Relaxed surfaces of SnGe4O9 (P321)

Miller indices refer to the conventional cell with roughly a = 11.3 Å, c = 4.8 Å. A slab's termination, or an adsorbate's site, needn't be the most stable one. Unless it was free, the lattice is the bulk crystal's, which may come from another functional.

A (11-21) slab (36 Ge, 81 O and 9 Sn atoms), relaxed in r2SCAN with the first 45 atoms held:
126
Lattice="12.3219 0 0 -3.3968 11.8444 0 0 0 25.1192" pbc="T T F"
O 7.113 1.44 10.677
O -0.927 5.255 10.791
O 9.879 7.802 10.932
O 2.473 7.374 11.068
O 7.341 8.759 11.259
O 3.48 4.618 11.394
O 11.705 0.724 11.484
Ge 1.738 4.748 11.519
O 4.663 1.927 11.588
Ge -1.154 6.771 11.624
Sn 5.409 7.179 11.815
O 8.152 3.888 11.927
O 0.023 8.031 11.865
Sn 10.649 3.001 11.969
Ge 8.957 8.912 11.973
Sn -0.051 11.064 11.969
Ge 6.097 11.067 11.973
O 4.776 9.883 12.113
O -2.531 10.467 12.143
O 1.101 3.225 12.209
Ge 4.481 3.505 12.302
Ge 7.222 1.282 12.408
O 8.955 0.84 12.481
O 5.736 4.675 12.619
Ge 1.629 7.613 12.711
O 1.167 5.81 12.776
O 1.91 9.465 12.758
Ge 0 0 13.135
O 10.562 6.032 13.092
O 2.886 11.816 13.092
O 1.741 0.769 13.218
O 7.363 10.755 13.175
Ge 3.43 10.16 13.26
O 7.65 6.06 13.531
O 3.332 7.359 13.451
O 6.729 2.446 13.61
Ge 1.874 2.488 13.632
Ge 7.296 4.232 13.558
O 8.965 8.353 13.662
O 3.578 2.985 13.758
O 11.635 1.614 13.877
Ge 9.216 6.622 14.043
O 8.956 3.886 14.328
O 0.916 7.7 14.442
O -0.6 10.247 14.583
O 10.342 3.045 7.128
O 8.018 5.188 7.295
O 0.39 4.231 7.579
O 5.551 6.689 7.629
O 1.45 1.988 7.681
O 0.101 11.454 7.771
Sn 2.583 3.948 7.927
Ge -0.435 2.551 8.034
Ge 9.407 4.276 7.974
O 5.827 9.511 7.967
Sn 7.887 0.158 8.222
Ge 7.109 6.308 8.324
O 3.057 7.554 8.314
Ge 4.709 8.132 8.317
O 3.228 10.362 8.261
O 5.894 0.927 8.357
O 10.437 5.671 8.395
O 11.488 0.851 8.468
Ge 2.568 0.872 8.563
O 7.955 7.86 8.585
Sn -2.216 8.066 8.558
Ge 1.605 10.959 8.707
O 0.299 6.874 9.001
O 3.594 2.192 9.12
Ge -0.216 5.098 9.104
O 8.718 3.423 9.344
O 0.972 9.375 9.34
O 8.594 10.15 9.407
Ge 1.727 7.815 9.492
Ge 6.914 9.353 9.496
O -0.738 3.289 9.608
O 5.809 3.481 9.774
O 1.505 4.739 9.796
Ge 12.16 0.028 9.864
O 1.625 0.172 9.885
Ge 5.316 1.722 9.889
O 5.406 8.165 9.949
O 7.142 5.738 10.002
O 6.318 10.991 10.235
Ge 7.378 3.993 10.332
O 1.272 11.777 10.269
O 4.228 9.589 14.701
O -3.186 11.158 14.921
O 1.232 3.198 15.084
Sn 0.403 5.598 15.106
O 5.285 6.776 15.152
Ge 3.62 7.283 15.19
Sn 7.453 9.617 15.268
Sn 5.46 1.804 15.377
O 6.512 4.243 15.42
Ge 0.523 9.141 15.412
O 7.068 0.098 15.554
O 9.824 6.288 15.629
Ge 11.388 1.593 15.661
O 2.635 5.79 15.725
Ge -1.593 11.231 15.725
O 2.677 0.874 15.94
O 10.17 0.31 16.027
O 1.7 10.295 16.006
O 10.782 3.155 16.122
Ge 9.076 3.562 16.086
Ge 5.985 5.673 16.309
O 8.933 8.601 16.324
Ge 3.474 10.086 16.26
Ge 8.476 0.442 16.532
O 3.659 3.014 16.498
Ge 1.874 2.395 16.599
O -0.323 8.199 16.646
O 3.283 8.291 16.604
O 8.193 2.161 16.785
O 0.365 1.404 16.852
Ge 3.226 4.639 16.987
O 7.158 6.689 17.116
Ge 8.891 6.418 17.156
Ge -1.914 8.699 17.231
O -1.661 10.451 17.325
O 8.874 4.67 17.433
O 4.69 10.767 17.442
O 4.728 5.345 17.542
O 1.719 3.94 17.658
O 9.934 7.329 18.282

A (10-10) slab (24 Ge, 54 O and 6 Sn atoms), relaxed in r2SCAN with the first 48 atoms held:
84
Lattice="4.7651 0 0 0 11.3632 0 0 0 34.1911" pbc="T T F"
O 1.132 9.95 11.583
Ge 0 0 12.175
Ge 2.383 2.067 12.175
O 2.383 5.549 12.175
Sn 0 7.735 12.175
O 3.633 9.95 12.767
O 3.633 1.219 13.103
O 1.372 3.076 13.236
Ge 1.871 4.745 13.644
O 1.132 0.194 13.695
O 0.543 5.837 13.943
Ge 2.383 10.33 13.965
O 1.372 8.906 14.309
O 3.158 6.981 14.637
O 3.158 4.324 14.739
Sn 0 1.814 15.317
O 3.393 10.744 15.37
Ge 4.213 5.682 15.455
Ge 1.871 7.718 15.55
O 0.543 4.294 16.077
O 0.543 6.914 16.346
O 3.158 5.74 16.989
O 2.383 8.589 16.981
Ge 2.894 10.263 17.019
O 1.607 0.059 17.202
O 2.383 2.907 17.21
Ge 1.871 4.581 17.172
O 4.222 1.232 17.845
O 4.222 9.976 18.114
Ge 2.894 2.036 18.641
Ge 0.552 0 18.736
O 1.372 5.062 18.821
Sn 0 7.496 18.874
O 1.607 10.005 19.452
O 1.607 1.299 19.554
O 3.393 3.225 19.883
O 4.222 0.155 20.248
Ge 2.383 4.648 20.226
O 3.633 5.876 20.496
Ge 2.894 10.427 20.547
O 3.393 8.758 20.955
O 1.132 6.901 21.088
O 1.132 4.268 21.424
Sn 0 2.054 22.016
Ge 0 5.682 22.016
Ge 2.383 7.749 22.016
O 2.383 11.231 22.016
O 3.633 4.268 22.608
O 1.416 5.169 7.082
O 2.018 2.2 7.708
O 3.831 7.012 7.689
Ge 2.273 3.863 7.909
O 3.967 4.218 8.188
Ge 0.22 5.738 8.281
Sn 0.474 1.031 8.585
O 1.685 10.736 8.838
Ge 2.901 7.36 9.116
O 1.214 7.031 9.196
O 1.499 4.367 9.548
O 3.809 6.019 10.076
O 3.232 8.695 10.195
Ge 2.383 10.311 10.344
O 3.691 0.077 10.681
Ge 2.784 4.699 10.702
O 1.166 1.203 11.246
O 3.389 3.142 11.167
O 3.599 6.884 22.945
O 1.376 8.824 23.024
O 1.074 5.758 23.511
Ge 1.981 10.381 23.489
Ge 2.382 4.63 23.847
O 1.533 3.013 23.996
O 0.956 0.337 24.115
O 3.266 10.049 24.643
O 3.551 1.349 24.995
Ge 1.864 1.678 25.076
O 3.08 5.055 25.353
Sn 4.291 6.713 25.606
Ge 4.545 0.057 25.91
O 0.798 9.9 26.003
Ge 2.492 9.544 26.282
O 0.934 1.33 26.502
O 2.747 7.881 26.483
O 3.349 10.851 27.109

A (21-31) slab (48 Ge, 108 O and 12 Sn atoms), relaxed in r2SCAN with the first 75 atoms held:
168
Lattice="12.3219 0 0 1.5541 14.7489 0 0 0 28.0206" pbc="T T F"
O 8.744 0.2 11.423
O 5.156 10.59 11.414
O 12.775 13.381 11.444
O 8.069 11.021 11.504
Ge 9.395 13.435 11.734
O 11.096 1.537 11.797
O 3.33 6.507 11.835
Ge 4.551 9.034 11.941
O 1.525 2.509 12.052
O 8.738 3.249 12.085
Ge 6.503 11.449 12.132
O 5.724 13.009 12.06
O 12.785 5.81 12.159
O 3.366 0.639 12.394
Sn 10.309 9.165 12.372
Ge 3.257 2.374 12.479
O 0.923 8.399 12.46
Ge 1.81 6.906 12.593
Ge 6.58 14.576 12.629
O 7.771 5.757 12.742
O 10.396 12.38 12.709
O 12.387 10.76 12.779
O 5.84 8.204 12.865
Ge 1.768 9.992 12.927
Ge 12.138 12.485 12.856
O 8.14 13.585 12.936
O 5.816 1.472 13.004
O 11.166 3.783 13.014
O 10.199 6.739 13.171
O 3.374 9.096 13.222
Sn 5.291 5.501 13.308
Ge 11.464 5.505 13.311
O 2.481 11.694 13.255
O 3.75 3.402 13.8
Ge 8.605 3.418 13.844
O 6.753 10.83 13.792
O 8.378 8.394 13.858
Sn 12.152 1.699 14.12
Ge 6.762 9.08 14.11
O 12.709 13.581 14.082
O 2.353 6.508 14.21
Ge 8.636 6.546 14.244
O 3.314 13.863 14.346
O 9.378 1.906 14.376
O 6.901 3.473 14.355
O 6.226 14.294 14.436
Ge 5.998 1.959 14.666
O 9.253 4.81 14.729
O 1.487 9.78 14.767
Ge 2.708 12.307 14.873
O 2.327 1.534 14.992
O 12.004 5.782 14.984
O 6.895 6.522 15.017
O 10.943 9.083 15.091
Ge 4.66 14.723 15.064
O 1.523 3.912 15.326
Sn 8.467 12.438 15.304
Ge 1.414 5.648 15.411
O 11.403 11.672 15.392
Ge 12.289 10.179 15.525
O 6.999 0.904 15.641
Ge 3.183 3.1 15.561
O 5.928 9.03 15.674
O 10.544 14.033 15.711
Ge 8.741 1.009 15.788
O 3.997 11.477 15.797
O 4.743 2.109 15.868
O 3.973 4.745 15.936
O 9.323 7.056 15.946
Ge 12.247 13.265 15.859
O 8.356 10.012 16.103
O 11.406 0.218 16.187
Sn 3.448 8.774 16.24
Ge 9.621 8.778 16.243
O 1.531 12.369 16.154
O 6.686 4.543 7.662
Sn 6.138 2.627 7.946
O 7.197 7.248 8.149
O 9.904 8.308 8.198
O 4.279 3.249 8.339
O 12.657 9.739 8.571
Ge 6.294 5.848 8.709
O 4.563 6.123 8.847
Ge 8.301 8.275 9.002
Ge 10.962 9.445 9.011
O 7.652 9.878 9.01
O 1.884 2.327 9.361
O 6.652 12.187 9.4
Ge 3.178 3.481 9.621
O 10.08 10.81 9.563
O 2.365 5.095 9.729
Sn 12.498 5.441 9.679
O 1.801 7.54 9.724
O 4.254 13.828 9.686
O 9.837 1.87 9.787
Ge 8.306 11.398 9.757
Sn 2.315 13.159 9.796
O 12.294 0.433 9.938
Ge 3.426 6.787 10.016
Ge 1.037 9.094 10.118
O 9.064 13.002 10.075
Ge 5.873 13.55 10.158
O 11.94 3.474 10.326
O 6.85 5.4 10.336
O 4.393 8.265 10.386
O 11.611 8.645 10.53
Ge 0.63 2.005 10.564
O 9.849 4.94 10.581
O 8.673 7.551 10.618
O 5.345 0.062 10.769
Ge 10.381 0.341 10.754
O 2.028 10.186 11.027
Ge 10.228 3.12 11.08
Ge 8.397 5.823 11.064
O 4.019 3.3 11.165
Sn 10.046 5.142 16.734
O 4.944 14.093 16.689
O 1.637 6.608 16.828
Ge 6.796 6.64 16.783
O 6.545 11.647 16.802
Ge 4.954 12.362 16.943
O 9.107 2.206 17.013
O 12.885 9.598 17.121
Ge 6.772 9.799 17.202
O 0.422 2.206 17.325
O 7.799 5.215 17.376
O 5.193 6.472 17.414
O 3.018 3.218 17.599
O 8.756 12.842 17.551
Ge 4.239 4.951 17.681
O 7.391 8.038 17.687
Ge 11.905 0.731 17.805
O 11.834 13.137 17.832
O 10.358 8.612 17.862
O 5.045 9.658 17.899
Sn 5.308 1.345 18.004
O 5.523 3.875 18.42
Ge 1.47 3.016 18.464
Ge 1.479 6.097 18.517
Ge 12.014 8.848 18.454
O 4.213 12.275 18.509
Ge 10.253 13.338 18.481
Ge 9.085 1.753 18.715
O 2.297 14.47 18.658
O 0.674 4.558 18.759
O 7.58 10.319 18.805
O 8.222 0.253 18.929
O 3.669 0.708 18.906
Ge 7.154 4.464 18.92
O 3.156 5.717 18.894
O 10.755 1.359 19.042
Ge 8.039 11.981 19.004
O 12.699 7.31 19.086
O 8.209 3.112 19.413
O 2.82 9.46 19.444
Ge 2.123 0.371 19.57
Ge 4.558 9.543 19.638
O 12.184 9.943 19.765
O 9.607 12.312 19.802
O 6.762 12.944 19.751
O 1.568 2.041 19.936
Sn 1.561 11.041 19.889
Ge 5.06 12.547 20.025
O 7.114 5.712 20.058
Sn 7.412 7.798 20.163
O 5.42 8.207 20.285
O 4.923 10.951 20.718
O 4.109 13.85 20.757

A (12-31) slab (48 Ge, 108 O and 12 Sn atoms), relaxed in r2SCAN with the first 73 atoms held:
168
Lattice="12.3219 0 0 -1.5541 14.7489 0 0 0 27.85" pbc="T T F"
O 9.492 9.243 11.694
O 1.242 13.56 11.677
Ge 9.065 4.335 11.788
O -1.295 14.568 11.756
Sn 5.188 2.228 11.873
Ge 11.337 2.232 11.877
O 6.159 13.179 11.914
O 10.797 3.925 11.969
Ge 11.059 9.914 12.05
O 2.708 1.693 12.189
Ge 9.139 7.478 12.172
O 2.759 11.057 12.17
O 10.016 1.12 12.306
Ge 1.874 0.144 12.41
O 3.709 14.013 12.524
Ge 2.531 12.732 12.602
O 3.584 4.039 12.7
Ge 3.717 5.806 12.675
O 8.572 5.761 12.665
O 5.421 6.32 12.674
Sn 9.095 13.175 12.686
O 8.126 3.235 12.775
Ge 1.843 3.273 12.809
O 7.166 10.59 12.912
O 7.149 0.875 13.034
O 10.799 7.334 13.004
Ge 5.424 10.747 13.001
O 0.281 2.228 13.119
O 1.156 5.021 13.129
Ge 8.669 1.672 13.348
Ge 5.315 13.817 13.447
O -0.484 10.014 13.609
O 8.349 8.031 13.766
Sn 2.013 9.165 13.869
O 3.069 6.839 13.963
O 4.787 9.442 14.046
O 4.852 12.086 13.956
Ge 8.166 9.736 14.068
O 9.421 10.948 14.085
O 1.883 0.021 14.185
O 1.926 12.38 14.207
O 7.018 13.755 14.226
O 4.639 2.084 14.609
O -0.987 12.516 14.626
O 2.102 3.092 14.688
Ge 10.907 7.608 14.72
O 9.556 1.704 14.846
Ge 0.858 5.505 14.809
Sn 7.031 5.501 14.805
O 0.318 7.198 14.901
Ge 0.58 13.188 14.982
O 4.551 4.967 15.121
Ge 10.981 10.751 15.104
O 4.602 14.33 15.102
O -0.464 4.393 15.238
Ge 3.717 3.418 15.342
Ge 5.928 1.257 15.534
O 7.105 2.537 15.456
Sn 0.17 1.699 15.618
O 5.427 7.312 15.632
O 10.415 9.034 15.597
Ge 5.56 9.08 15.607
O 7.264 9.593 15.606
Ge 3.685 6.546 15.741
O 9.969 6.508 15.707
O 9.008 13.863 15.844
O 0.32 10.607 15.936
Ge 7.266 14.02 15.933
O 8.992 4.148 15.966
O 2.123 5.501 16.051
O 2.999 8.294 16.061
Ge 10.512 4.945 16.28
Ge 8.711 2.342 16.379
O 5.794 0.596 7.489
Sn 0.867 6.619 7.966
Ge 7.018 1.236 8.529
O 6.686 3.004 8.484
O 7.779 5.877 8.523
O 2.816 6.616 8.465
O 0.789 8.495 8.51
O 8.604 8.613 8.488
Ge 8.062 14.025 8.533
O 8.691 0.959 8.6
Sn 2.774 14.604 8.739
O -0.761 10.678 8.844
Sn 7.39 10.262 8.885
O 8.926 11.489 9.107
O 6.568 13.026 9.095
O -1.107 13.388 9.128
Ge 7.405 4.338 9.295
Ge 8.58 7.198 9.409
Ge 0.628 9.873 9.521
O 1.953 11.026 9.505
O 1.601 0.809 9.557
Ge 10.535 11.845 9.618
O 5.208 7.255 9.788
O 4.054 2.036 9.898
Ge 3.457 7.358 9.873
Ge 12.176 0.08 10.007
O 6.301 0.324 10.042
O 3.962 12.445 10.021
O 8.847 3.86 10.126
O 11.67 1.81 10.215
Ge 2.356 2.19 10.229
Ge 5.432 13.39 10.333
O 8.975 14.051 10.278
O 3.077 8.958 10.416
O 9.826 6.758 10.537
Ge 3.427 10.738 10.508
O 6.309 4.784 10.635
O 1.561 3.534 10.964
O 7.502 7.552 10.979
Ge 6.099 6.483 11.054
O 2.965 6.328 11.213
O 0.162 9.361 11.168
O 5.08 10.439 11.321
O 10.674 11.6 11.426
Sn 4.1 12.405 16.227
O 1.139 13.444 16.62
O 6.288 12.734 16.75
O 4.911 10.122 16.818
O 9.961 11.212 16.791
O 8.247 0.649 16.975
O 6.938 5.638 17.027
O 5.24 0.879 17.147
O 1.556 1.881 17.146
O 4.076 3.362 17.131
Ge 9.541 12.872 17.229
O 10.414 2.37 17.361
O 4.049 6.275 17.599
Sn 8.882 9.308 17.556
O -1.445 13.902 17.624
O 11.463 5.158 17.734
Ge 0.359 10.33 17.678
Ge 2.804 8.59 17.86
O 2.076 10.158 17.922
O 7.87 2.992 18.072
Ge 5.758 6.559 18.071
Ge 0.144 13.336 18.074
Sn 2.16 5.199 18.249
O 6.464 8.157 18.2
Ge 4.552 2.066 18.297
O -0.562 8.959 18.281
Ge 7.589 4.696 18.425
O 1.65 7.321 18.448
O 7.273 10.566 18.38
Ge 5.552 9.794 18.511
O 8.337 13 18.484
Ge 6.618 12.381 18.57
O -0.031 11.726 18.667
Ge 1.613 1.422 18.805
O 8.964 5.636 18.946
Sn 7.607 1.003 19.03
O 4.149 8.719 18.971
Ge 10.72 2.234 19.12
O 5.157 11.426 19.126
O 0.635 14.534 19.203
O 6.187 5.345 19.34
Ge 10.666 5.334 19.295
O 5.893 13.844 19.334
O 3.138 2.185 19.358
O 0.03 1.672 19.535
O 5.878 1.925 19.471
Ge 0.247 8.026 19.627
O 9.401 1.313 19.813
O 10.728 3.766 20.029
O 11.491 6.648 20.039
O 0.962 8.849 20.844
